Relaxed surfaces of Na2P (P-6m2)

Miller indices refer to the conventional cell with roughly a = 4.8 Å, c = 10.1 Å. A slab's termination, or an adsorbate's site, needn't be the most stable one. Unless it was free, the lattice is the bulk crystal's, which may come from another functional.

A (0001) slab with H added as an adsorbate (1 H, 6 Na and 3 P atoms), relaxed in RPBE with the first 5 atoms held:
10
Lattice="4.9438 0 0 -2.4719 4.2814 0 0 0 23.9182" pbc="T T F"
Na 0 2.854 6.145
P 2.472 1.427 7.631
Na 0 0 7.679
Na 0 2.854 9.1
Na 2.472 1.427 10.823
P 0.025 2.878 11.981
Na 2.443 4.251 12.525
P -0.608 2.445 14.126
Na 1.937 1.053 14.649
H 0.426 3.036 14.968

A (0001) slab with H added as an adsorbate (1 H, 6 Na and 3 P atoms), relaxed in RPBE with the first 5 atoms held:
10
Lattice="4.9438 0 0 -2.4719 4.2814 0 0 0 23.9182" pbc="T T F"
Na 0 2.854 6.145
P 2.472 1.427 7.631
Na 0 0 7.679
Na 0 2.854 9.1
Na 2.472 1.427 10.823
P 0.04 2.877 11.951
Na 0.009 0.005 12.529
H 3.311 1.912 14.135
P -0.377 2.636 14.167
Na 1.63 0.941 15.21

A (0001) slab (6 Na and 3 P atoms), relaxed in RPBE with the first 5 atoms held:
9
Lattice="4.9438 0 0 -2.4719 4.2814 0 0 0 23.9182" pbc="T T F"
Na 0 2.854 6.145
P 2.472 1.427 7.631
Na 0 0 7.679
Na 0 2.854 9.1
Na 2.472 1.427 10.823
P -0.001 2.854 11.981
Na 0 0 12.984
P 0.001 2.855 14.178
Na 2.474 1.429 14.968

A (0001) slab with OH added as an adsorbate (1 H, 6 Na, 1 O and 3 P atoms, net moment 1.5 μB), relaxed in RPBE with the first 5 atoms held:
11
Lattice="4.9438 0 0 -2.4719 4.2814 0 0 0 23.9182" pbc="T T F"
Na 2.472 1.427 6.474
P 0 2.854 7.266
Na 0 0 8.44
P 0 2.854 9.467
Na 2.472 1.427 10.595
Na 0 2.867 12.657
P 2.472 1.447 13.535
Na 2.472 4.255 14.59
Na 0 2.616 16.495
O 0 0.231 16.832
H 0 0.041 17.782

A (0001) slab with OH added as an adsorbate (1 H, 6 Na, 1 O and 3 P atoms, net moment 1.5 μB), relaxed in RPBE with the first 5 atoms held:
11
Lattice="4.9438 0 0 -2.4719 4.2814 0 0 0 23.9182" pbc="T T F"
Na 2.472 1.427 6.474
P 0 2.854 7.266
Na 0 0 8.44
P 0 2.854 9.467
Na 2.472 1.427 10.595
Na 0 2.854 12.657
P 2.472 1.427 13.536
Na 0 0 14.591
Na 0 2.854 16.509
O 0 0 16.837
H 0 0 17.806
